Relaxed point defects in PdGa2 (Fm-3m)

Each is one defect in a periodic cell, named by the atoms that it adds and removes. Nearby atoms may have rearranged, and its site needn't be the most stable one. Unless it was free, the lattice is the bulk crystal's, which may come from another functional.

One interstitial H atom (Ga8HPd4), relaxed in r2SCAN with the lattice free:
13
Lattice="0.4316 0.0005 -5.477 5.4554 0.0001 -0.4205 0.0001 -6.837 -0.0006" pbc="T T T"
Pd 3.48 -3.422 -5.417
Pd 0.703 -0.003 -5.413
Ga 4.501 -5.514 -4.33
Ga 4.501 -1.33 -4.329
Ga 1.774 -4.855 -4.119
Ga 1.774 -1.989 -4.119
Pd 5.523 -3.422 -3.242
Pd 2.844 -0.003 -2.824
Ga 4.286 -4.992 -1.591
Ga 4.286 -1.852 -1.591
Ga 1.558 -4.926 -1.381
Ga 1.558 -1.918 -1.381
H 1.558 -0.004 -1.38
